Relaxed surfaces of Ba2UO5 (Pnma)

Miller indices refer to the conventional cell with roughly a = 7.8 Å, b = 6.2 Å, c = 11.7 Å. A slab's termination, or an adsorbate's site, needn't be the most stable one. Unless it was free, the lattice is the bulk crystal's, which may come from another functional.

A (001) slab (8 Ba, 20 O and 4 U atoms), relaxed in r2SCAN with the first 12 atoms held:
32
Lattice="6.0332 0 0 0 7.8929 0 0 0 27.1809" pbc="T T F"
Ba 1.508 6.691 11.533
O 4.525 6.158 11.794
O 0.021 1.236 11.942
O 2.995 1.236 11.942
O 1.508 3.513 13.105
Ba 4.525 3.965 13.379
Ba 4.525 0.019 13.801
O 1.508 7.46 14.076
O 0.021 5.183 15.239
O 2.995 5.183 15.239
O 4.525 2.212 15.387
Ba 1.508 2.744 15.648
O 4.525 4.153 8.26
Ba 1.508 4.506 8.324
O 3.052 6.572 9.292
O 5.997 6.572 9.292
O 1.508 1.962 9.498
Ba 4.525 1.075 9.735
U 4.525 5.295 9.909
O 0.058 4.054 10.688
O 2.958 4.054 10.688
U 1.508 2.566 11.387
U 1.508 6.513 15.794
O 0.058 0.108 16.493
O 2.958 0.108 16.493
U 4.525 1.349 17.272
Ba 4.525 5.022 17.446
O 1.508 5.908 17.683
O 3.052 2.626 17.889
O 5.997 2.626 17.889
O 4.525 0.206 18.921
Ba 1.508 0.56 18.857

A (110) slab (24 Ba, 60 O and 12 U atoms), relaxed in r2SCAN with the first 44 atoms held:
96
Lattice="9.9346 0 0 0 11.8029 0 0 0 31.0414" pbc="T T F"
U 4.773 6.641 12.276
Ba 4.928 10.91 12.394
O 2.827 7.204 12.66
O 7.768 10.5 12.693
O 5.539 8.366 12.861
Ba 5.868 3.162 13.113
Ba 0.931 9.063 13.135
O 1.26 2.465 13.387
O 3.972 1.303 13.589
O 8.965 4.599 13.555
Ba 1.871 5.008 13.854
U 2.026 0.74 13.972
O 7.261 1.154 14.177
O 0 0 14.322
O 4.967 5.901 14.322
O 2.673 10.649 14.467
U 7.909 11.063 14.672
Ba 8.064 6.795 14.791
O 0.969 7.204 15.09
O 5.962 10.5 15.056
O 8.675 9.338 15.258
Ba 9.004 2.74 15.509
Ba 4.066 8.641 15.532
O 4.396 3.437 15.784
O 2.166 1.303 15.951
O 7.108 4.599 15.985
Ba 5.007 0.893 16.251
U 5.161 5.161 16.369
O 0.462 4.747 16.574
O 8.103 0 16.719
O 3.135 5.901 16.719
O 5.809 7.056 16.864
U 1.11 6.641 17.069
Ba 1.264 10.91 17.187
O 9.098 7.204 17.453
O 4.105 10.5 17.486
O 1.875 8.366 17.654
Ba 2.205 3.162 17.906
Ba 7.202 9.063 17.929
O 7.531 2.465 18.18
O 5.302 4.599 18.348
O 0.309 1.303 18.382
Ba 8.142 5.008 18.647
U 8.297 0.74 18.766
O 2.035 9.453 8.425
Ba 4.497 9.116 8.72
O 7.064 1.879 8.775
O 4.426 2.719 8.937
U 5.414 0.97 9.086
O 3.619 0.019 9.257
O 0.594 0.478 9.453
Ba 6.146 4.583 9.51
O 6.253 10.907 9.5
O 8.551 5.988 9.822
U 1.714 10.78 9.955
O 4.878 7.075 10.142
Ba 1.527 7.145 10.196
O 0.153 9.524 10.62
Ba 2.434 2.637 10.78
Ba 7.702 8.572 10.907
O 3.012 9.538 10.867
Ba 8.423 0.844 11.086
O 5.625 1.335 11.104
O 7.902 3.418 11.162
O 0.973 4.743 11.178
U 8.866 5.157 11.625
O 4.153 4.758 11.756
O 1.881 0.093 11.864
O 6.762 5.904 12.026
O 9.446 7.062 12.233
O 3.624 1.16 18.808
O 6.308 0.002 19.015
O 1.254 5.994 19.177
O 8.917 10.66 19.285
U 4.204 11.058 19.416
O 7.445 7.237 19.938
O 5.168 9.32 19.879
O 2.162 10.645 19.863
Ba 4.648 6.745 19.956
Ba 5.368 2.671 20.134
O 0.123 3.637 20.175
Ba 0.701 8.539 20.261
O 2.982 3.623 20.421
Ba 1.608 1.243 20.846
O 8.192 1.173 20.899
U 1.422 4.879 21.087
O 4.519 0.086 21.219
O 6.817 5.005 21.541
Ba 6.924 10.485 21.531
O 2.541 6.38 21.588
O 9.451 5.921 21.785
U 7.656 6.871 21.955
O 8.644 8.62 22.105
Ba 8.573 3.214 22.321
O 6.006 7.781 22.266
O 1.1 3.551 22.617

A (101) slab (16 Ba, 40 O and 8 U atoms), relaxed in r2SCAN with the first 26 atoms held:
64
Lattice="6.0332 0 0 0 14.1988 0 0 0 28.3153" pbc="T T F"
O 1.508 4.81 11.887
O 4.525 2.189 12.074
U 4.525 0.161 12.45
Ba 4.525 4.832 12.416
O 3.038 9.689 12.406
O 6.012 9.689 12.406
Ba 1.508 11.911 12.385
O 4.525 12.391 12.607
Ba 1.508 2.268 12.662
O 4.525 7.37 13.357
Ba 1.508 7.882 13.655
O 3.038 0.424 13.854
O 6.012 0.424 13.854
O 0.021 3.964 14.461
O 2.995 3.964 14.461
Ba 4.525 10.704 14.66
O 1.508 11.217 14.958
Ba 4.525 2.119 15.654
O 1.508 6.196 15.708
U 1.508 4.226 15.866
Ba 4.525 6.675 15.931
O 0.021 8.898 15.909
O 2.995 8.898 15.909
Ba 1.508 13.754 15.9
O 1.508 2.199 16.241
O 4.525 13.777 16.428
O 3.096 0.033 8.208
O 5.953 0.033 8.208
Ba 4.525 6.585 8.5
O 1.508 6.87 8.498
Ba 4.525 2.24 9.236
Ba 4.525 12.299 9.312
O 3.162 4.676 9.431
O 5.888 4.676 9.431
U 1.508 14.157 9.384
O 1.508 11.906 9.548
Ba 1.508 9.333 9.716
O 4.525 9.391 9.736
O 1.508 1.916 9.807
U 1.508 5.635 10.101
O 3.03 7.193 10.872
O 6.019 7.193 10.872
O 3.022 13.978 10.962
O 6.028 13.978 10.962
U 4.525 8.514 11.628
U 1.508 10.073 16.688
O 0.006 4.609 17.353
O 3.011 4.609 17.353
O 0.014 11.393 17.443
O 3.003 11.393 17.443
U 4.525 12.952 18.214
O 4.525 2.471 18.509
O 1.508 9.195 18.58
Ba 4.525 9.254 18.599
O 4.525 6.68 18.768
U 4.525 4.429 18.931
O 0.145 13.91 18.885
O 2.871 13.91 18.885
Ba 1.508 6.287 19.003
Ba 1.508 2.148 19.08
O 4.525 11.716 19.817
Ba 1.508 12.001 19.816
O 0.08 4.354 20.107
O 2.937 4.354 20.107

A (111) slab (24 Ba, 60 O and 12 U atoms), relaxed in r2SCAN with the first 39 atoms held:
96
Lattice="9.9346 0 0 3.6638 12.7391 0 0 0 29.1308" pbc="T T F"
O 5.83 2.397 12.218
Ba 8.67 1.906 12.341
Ba 2.733 3.895 12.349
O 1.832 0.902 12.439
O 8.631 7.271 12.439
Ba 4.595 10.647 12.529
Ba 8.592 12.637 12.536
O 11.432 12.145 12.66
O 8.059 4.438 12.865
Ba 11.727 7.923 13.209
O 10.772 5.439 13.489
O 4.633 8.189 13.64
O 4.126 5.355 14.091
U 8.825 5.816 14.057
O 6.337 11.615 14.359
O 3.972 1.483 14.469
U 2.026 0.817 14.613
Ba 7.73 9.355 14.59
O 12.338 10.103 14.598
O 0 0 14.659
O 1.26 2.636 14.72
Ba 5.868 3.385 14.728
O 6.799 6.37 14.659
U 11.573 11.922 14.705
O 9.626 11.256 14.849
O 7.261 1.124 14.959
O 9.472 7.384 15.228
U 4.773 6.923 15.262
O 8.965 4.55 15.678
O 2.827 7.3 15.829
Ba 1.871 4.816 16.11
O 5.539 8.301 16.453
O 2.166 0.594 16.659
Ba 5.007 0.102 16.782
Ba 9.004 2.092 16.79
O 4.967 5.468 16.88
O 11.767 11.837 16.88
Ba 10.865 8.844 16.97
Ba 4.928 10.833 16.977
Ba 3.848 4.824 8.079
O 5.459 2.687 8.213
O 1.43 1.241 8.283
Ba 8.669 1.657 8.357
O 12.545 9.242 8.367
Ba 7.942 12.526 8.434
O 11.636 6.116 8.507
Ba 5.41 9.472 8.934
O 4.426 7.096 9.038
O 8.166 10.164 9.154
U 2.446 7.685 9.593
O 6.408 0.579 9.769
O 7.664 7.242 9.773
O 7.764 3.203 10.01
O 5.883 11.88 10.061
U 5.729 2.565 10.188
O 9.526 0.333 10.287
U 1.596 1.026 10.278
O 3.743 1.546 10.303
O 10.394 8.272 10.307
Ba 11.325 11.009 10.314
O 4.736 4.328 10.4
Ba 9.556 5.353 10.398
O 0.893 2.911 10.608
U 8.379 8.779 10.764
O 3.2 9.116 10.98
O 2.518 6.353 11.15
O 6.417 9.15 11.366
Ba 5.5 6.615 11.584
O 9.124 10.16 11.969
O 7.559 10.588 17.126
O 4.199 2.694 17.22
Ba 7.9 6.145 17.592
O 6.974 3.527 17.828
O 10.556 6.121 17.926
U 4.987 3.962 18.466
O 8.687 8.435 18.503
O 2.857 9.893 18.653
O 3.89 12.667 18.759
O 2.894 4.632 18.9
O 9.8 10.97 18.971
U 12.007 11.756 19.049
O 7.469 0.871 19.059
Ba 2.239 1.455 19.052
Ba 4.165 7.599 19.066
U 7.896 10.092 19.105
O 10.281 3.378 19.16
O 6.082 9.375 19.278
O 5.808 5.323 19.597
U 10.986 5.262 19.729
O 7.351 11.971 19.697
O 5.043 2.515 20
Ba 7.845 3.291 20.234
O 9.129 5.511 20.334
O 11.896 6.822 20.368
Ba 5.711 0.248 20.884
O 11.679 11.818 20.987

A (210) slab (32 Ba, 80 O and 16 U atoms), relaxed in r2SCAN with the first 62 atoms held:
128
Lattice="11.8029 0 0 0 14.4185 0 0 0 30.2211" pbc="T T F"
O 1.303 2.819 12.413
O 4.747 4.633 12.434
O 4.599 10.029 12.413
O 1.154 11.843 12.434
Ba 8.641 0.888 12.649
Ba 9.063 8.097 12.649
O 7.204 6.151 12.831
O 10.5 13.36 12.831
O 3.437 0.661 12.996
O 2.465 7.87 12.996
U 6.641 4.187 13.116
U 11.063 11.397 13.116
Ba 10.91 4.081 13.279
Ba 6.795 11.29 13.279
O 5.901 2.16 13.459
O 0 9.37 13.459
Ba 0.893 0.24 13.64
Ba 5.008 7.449 13.64
U 5.161 0.133 13.803
U 0.74 7.343 13.803
O 8.366 3.66 13.922
O 9.338 10.869 13.922
O 1.303 5.379 14.088
O 4.599 12.588 14.088
Ba 3.162 3.433 14.269
Ba 2.74 10.642 14.269
O 10.5 1.501 14.505
O 10.649 6.897 14.485
O 7.204 8.711 14.505
O 7.056 14.106 14.485
O 5.901 4.685 15.111
O 0 11.894 15.111
O 4.599 0.659 15.716
O 1.154 2.473 15.737
O 1.303 7.868 15.716
O 4.747 9.682 15.737
Ba 8.641 5.937 15.952
Ba 9.063 13.146 15.952
O 10.5 3.99 16.133
O 7.204 11.2 16.133
O 3.437 5.71 16.299
O 2.465 12.919 16.299
U 11.063 2.027 16.418
U 6.641 9.236 16.418
Ba 6.795 1.92 16.581
Ba 10.91 9.13 16.581
O 0 0 16.762
O 5.901 7.209 16.762
Ba 0.893 5.289 16.942
Ba 5.008 12.498 16.942
U 5.161 5.182 17.105
U 0.74 12.392 17.105
O 9.338 1.499 17.225
O 8.366 8.709 17.225
O 4.599 3.219 17.39
O 1.303 10.428 17.39
Ba 2.74 1.272 17.572
Ba 3.162 8.482 17.572
O 7.056 4.736 17.787
O 10.5 6.55 17.808
O 10.649 11.946 17.787
O 7.204 13.76 17.808
O 9.334 5.489 8.73
O 8.37 12.699 8.73
O 11.634 1.659 8.917
O 6.07 8.868 8.917
O 0.653 6.983 9.199
O 5.248 14.192 9.199
Ba 9.259 2.961 9.42
Ba 8.446 10.17 9.42
O 2.68 3.016 9.987
U 10.803 6.216 9.955
O 3.222 10.226 9.987
U 6.901 13.425 9.955
O 7.822 0.871 10.064
Ba 7.101 6.443 10.114
O 9.882 8.081 10.064
Ba 10.604 13.652 10.114
O 11.798 4.322 10.232
O 5.907 11.531 10.232
U 0.811 2.253 10.511
U 5.09 9.462 10.511
Ba 4.988 2.068 10.579
Ba 0.914 9.277 10.579
Ba 2.583 5.618 10.838
Ba 3.318 12.828 10.838
O 1.269 0.214 10.899
O 4.632 7.424 10.899
O 7.075 3.722 11.148
O 10.629 10.931 11.148
O 10.666 1.902 11.391
O 9.556 5.632 11.386
O 7.038 9.112 11.391
O 8.148 12.842 11.386
O 0.177 6.888 11.848
O 5.725 14.097 11.848
O 11.697 2.521 18.505
O 6.007 9.731 18.505
O 2.212 4.096 19.039
O 3.69 11.305 19.039
Ba 9.218 3.723 19.194
O 4.755 5.689 19.18
Ba 8.487 10.932 19.194
O 1.146 12.898 19.18
O 4.983 0.42 19.395
O 0.918 7.629 19.395
Ba 10.927 0.128 19.549
Ba 6.778 7.337 19.549
O 7.374 1.805 19.752
U 10.796 7.033 19.776
O 10.33 9.014 19.752
U 6.909 14.243 19.776
O 2.289 1.499 20.143
Ba 4.604 3.036 20.056
O 3.612 8.708 20.143
Ba 1.298 10.245 20.056
O 11.562 5.128 20.187
O 8.998 6.279 20.208
O 6.142 12.337 20.187
O 8.706 13.489 20.208
U 1.014 3.194 20.343
U 4.887 10.404 20.343
Ba 2.778 6.306 20.674
Ba 3.124 13.515 20.674
O 11.404 2.196 21.208
O 6.3 9.406 21.208
O 2.355 3.948 21.675
O 3.546 11.157 21.675

A (011) slab (16 Ba, 40 O and 8 U atoms), relaxed in r2SCAN with the first 22 atoms held:
64
Lattice="7.8929 0 0 0 13.2555 0 0 0 26.5441" pbc="T T F"
O 1.735 6.287 11.404
O 2.212 12.914 11.404
U 1.397 1.345 12.266
Ba 5.149 1.482 12.336
U 2.549 7.973 12.266
Ba 6.691 8.11 12.336
O 6.657 5.458 12.698
O 5.183 12.086 12.698
O 0.433 2.881 13.051
O 3.513 9.509 13.051
O 0 0 13.272
O 3.946 6.628 13.272
O 4.38 3.746 13.493
O 7.46 10.374 13.493
O 2.71 1.17 13.846
O 1.236 7.797 13.846
Ba 1.202 5.146 14.208
Ba 2.744 11.774 14.208
U 5.343 5.282 14.278
U 6.496 11.91 14.278
O 5.681 0.341 15.14
O 6.158 6.969 15.14
O 4.179 9.225 8.011
O 7.447 13.156 8.301
O 0.104 2.585 8.425
O 3.894 6.505 8.464
Ba 1.683 8.885 8.672
Ba 2.148 0.541 8.825
U 5.232 7.858 8.876
U 6.504 1.45 8.951
O 1.962 11.253 9.081
O 4.966 0.331 9.577
O 6.422 9.288 9.672
O 6.264 6.481 9.876
O 5.709 3.002 9.988
Ba 4.089 11.041 10.466
Ba 0.034 4.419 10.563
O 3.936 8.206 10.633
Ba 4.021 4.915 10.716
Ba 0.013 11.477 10.721
O 7.699 1.136 10.778
O 2.467 2.57 10.976
O 1.204 9.122 11.198
O 5.15 10.761 15.346
O 6.413 4.058 15.568
Ba 0.074 1.713 15.828
O 3.753 5.491 15.766
Ba 3.96 8.406 15.823
O 7.882 11.677 15.911
Ba 3.981 2.208 15.981
Ba 0.143 8.842 16.078
O 1.763 3.626 16.556
O 2.317 0.147 16.668
O 2.475 10.595 16.872
O 1.019 6.297 16.967
O 5.908 8.63 17.463
U 2.557 5.177 17.593
Ba 6.094 6.087 17.719
U 1.286 12.025 17.668
Ba 5.63 10.998 17.872
O 7.84 0.123 18.08
O 4.05 4.043 18.119
O 3.5 6.727 18.243
O 0.232 10.658 18.533

A (111) slab (24 Ba, 60 O and 12 U atoms), relaxed in r2SCAN with the first 34 atoms held:
96
Lattice="9.9346 0 0 3.6638 12.7391 0 0 0 28.9175" pbc="T T F"
O 9.203 10.105 12.135
O 5.83 2.397 12.341
Ba 8.67 1.906 12.464
Ba 2.733 3.895 12.472
O 1.832 0.902 12.562
O 8.631 7.271 12.562
Ba 4.595 10.647 12.652
Ba 8.592 12.637 12.66
O 11.432 12.145 12.783
O 8.059 4.438 12.989
Ba 11.727 7.923 13.332
O 10.772 5.439 13.612
O 4.633 8.189 13.763
O 4.126 5.355 14.214
U 8.825 5.816 14.18
O 6.337 11.615 14.482
O 3.972 1.483 14.593
U 2.026 0.817 14.737
Ba 7.73 9.355 14.714
O 12.338 10.103 14.722
O 0 0 14.782
O 1.26 2.636 14.843
O 6.799 6.37 14.782
U 11.573 11.922 14.828
Ba 5.868 3.385 14.851
O 9.626 11.256 14.972
O 7.261 1.124 15.082
U 4.773 6.923 15.385
O 9.472 7.384 15.351
O 8.965 4.55 15.802
O 2.827 7.3 15.953
Ba 1.871 4.816 16.233
O 5.539 8.301 16.576
O 2.166 0.594 16.782
Ba 1.981 3.766 7.874
O 9.556 3.97 7.94
O 1.646 1.166 8.336
Ba 8.606 1.861 8.302
O 5.672 2.728 8.283
Ba 6.287 5.436 8.412
O 2.72 9.095 8.44
Ba 7.965 12.49 8.578
O 1.828 6.099 8.667
Ba 5.443 9.58 9.095
O 4.726 7.194 9.235
O 8.26 10.101 9.3
U 2.632 7.611 9.722
O 7.714 7.1 9.829
O 6.246 0.517 10.039
O 7.684 3.219 10.234
U 5.702 2.552 10.313
Ba 9.602 5.247 10.288
O 5.98 11.859 10.283
O 9.576 0.326 10.394
U 1.602 0.986 10.392
O 3.658 1.651 10.381
O 4.986 4.431 10.448
O 10.477 8.225 10.442
Ba 11.34 10.998 10.42
O 1.027 2.932 10.595
U 8.476 8.716 10.888
O 3.283 9.155 11.053
O 2.72 6.371 11.32
O 6.539 9.113 11.487
Ba 5.599 6.618 11.859
Ba 5.07 0.119 16.908
Ba 9.033 2.076 16.941
O 11.74 12.046 17.027
O 4.938 5.535 17.058
Ba 4.952 10.83 17.089
O 4.209 2.723 17.221
O 7.716 10.428 17.191
Ba 10.842 8.578 17.293
Ba 7.876 6.071 17.752
O 7.007 3.435 17.98
O 10.459 6.007 18.039
U 4.966 3.958 18.546
O 12.775 9.914 18.679
O 8.589 8.373 18.885
O 2.793 4.497 18.994
O 10.088 10.798 19.021
O 3.846 12.496 19.009
U 11.986 11.674 19.134
Ba 2.381 1.496 19.199
Ba 4.313 7.557 19.182
U 7.916 10.125 19.212
O 10.248 3.268 19.387
O 6.023 9.491 19.394
O 7.416 11.972 19.416
O 7.628 0.653 19.599
O 5.801 5.32 19.727
U 10.954 5.172 19.864
O 4.929 2.577 19.958
O 1.961 6.811 20.312
Ba 7.692 3.188 20.448
O 9.129 5.429 20.508

A (100) slab (16 Ba, 40 O and 8 U atoms), relaxed in r2SCAN with the first 28 atoms held:
64
Lattice="6.0332 0 0 0 11.8029 0 0 0 31.5858" pbc="T T F"
O 4.525 9.338 12.28
Ba 4.525 6.795 13.049
O 0.021 4.599 13.083
O 2.995 4.599 13.083
U 4.525 11.063 13.243
O 1.508 7.056 13.581
O 4.525 1.154 14.058
U 1.508 5.161 14.396
Ba 1.508 0.893 14.591
O 3.038 10.5 14.557
O 6.012 10.5 14.557
O 1.508 3.437 15.36
Ba 4.525 3.162 15.812
O 0 5.901 15.793
O 3.017 5.901 15.793
Ba 1.508 8.641 15.774
O 4.525 8.366 16.226
O 0.021 1.303 17.029
O 2.995 1.303 17.029
Ba 4.525 10.91 16.995
U 4.525 6.641 17.19
O 1.508 10.649 17.528
O 4.525 4.747 18.005
U 1.508 0.74 18.342
Ba 1.508 5.008 18.537
O 3.038 7.204 18.503
O 6.012 7.204 18.503
O 1.508 2.465 19.306
Ba 3.881 2.835 8.327
O 2.997 5.432 8.349
O 4.091 8.226 8.405
O 2.747 0.645 8.718
U 4.41 6.503 9.236
Ba 4.463 10.552 9.401
O 5.744 1.387 9.452
O 1.008 10.592 9.799
O 4.99 4.607 9.891
U 1.455 0.66 10.302
O 5.886 7.189 10.43
O 2.223 2.523 10.601
Ba 1.451 5.014 10.743
O 3.122 6.921 10.846
Ba 1.581 8.864 11.625
O 3.12 11.713 11.644
Ba 4.587 2.701 11.873
O 0.148 0.287 12.065
O 3.165 11.516 19.521
Ba 1.571 9.102 19.712
O 0.103 0.09 19.942
Ba 4.598 2.939 19.961
O 0.106 4.882 20.74
Ba 4.467 6.789 20.843
O 5.239 9.28 20.985
O 2.87 4.614 21.155
U 4.472 11.143 21.284
O 1.973 7.196 21.695
O 4.025 1.211 21.787
O 2.728 10.416 22.133
Ba 1.446 1.251 22.185
U 1.394 5.3 22.349
O 5.764 11.158 22.868
O 1.075 3.577 23.181
O 6.013 6.371 23.237
Ba 0.864 8.968 23.259
